Relaxed structures: Mg2ScPO2

In Mg2ScPO2 at 4 GPa, every P atom was replaced by As or Sb. Each began in the structure of Mg2ScPO2, and the atoms and the lattice relaxed at 4 GPa within its symmetry.

Mg2ScPO2 (I4/mmm), at 4 GPa, relaxed in PBEsol (GPAW):
{"group": "I4/mmm", "cell": {"a": 3.812, "c": 10.753}, "sites": [["Mg", "4d", 0, 0.5, 0.25], ["O", "4e", 0, 0, 0.305], ["P", "2a", 0, 0, 0], ["Sc", "2b", 0, 0, 0.5]]}

Mg2ScPO2 (I4/mmm), at 4 GPa, relaxed in PW91 (VASP):
{"group": "I4/mmm", "cell": {"a": 3.831, "c": 10.907}, "sites": [["Mg", "4d", 0, 0.5, 0.25], ["O", "4e", 0, 0, 0.3045], ["P", "2a", 0, 0, 0], ["Sc", "2b", 0, 0, 0.5]]}

Mg2ScAsO2 (I4/mmm), at 4 GPa, relaxed in PBEsol (GPAW):
{"group": "I4/mmm", "cell": {"a": 3.858, "c": 10.773}, "sites": [["As", "2a", 0, 0, 0], ["Mg", "4d", 0, 0.5, 0.25], ["O", "4e", 0, 0, 0.3043], ["Sc", "2b", 0, 0, 0.5]]}

Mg2ScAsO2 (I4/mmm), at 4 GPa, relaxed in PW91 (VASP):
{"group": "I4/mmm", "cell": {"a": 3.88, "c": 10.933}, "sites": [["As", "2a", 0, 0, 0], ["Mg", "4d", 0, 0.5, 0.25], ["O", "4e", 0, 0, 0.3039], ["Sc", "2b", 0, 0, 0.5]]}

Mg2ScSbO2 (I4/mmm), at 4 GPa, relaxed in PBEsol (GPAW):
{"group": "I4/mmm", "cell": {"a": 3.981, "c": 10.827}, "sites": [["Mg", "4d", 0, 0.5, 0.25], ["O", "4e", 0, 0, 0.3031], ["Sb", "2a", 0, 0, 0], ["Sc", "2b", 0, 0, 0.5]]}

Mg2ScSbO2 (I4/mmm), at 4 GPa, relaxed in PW91 (VASP):
{"group": "I4/mmm", "cell": {"a": 4.007, "c": 10.994}, "sites": [["Mg", "4d", 0, 0.5, 0.25], ["O", "4e", 0, 0, 0.3024], ["Sb", "2a", 0, 0, 0], ["Sc", "2b", 0, 0, 0.5]]}
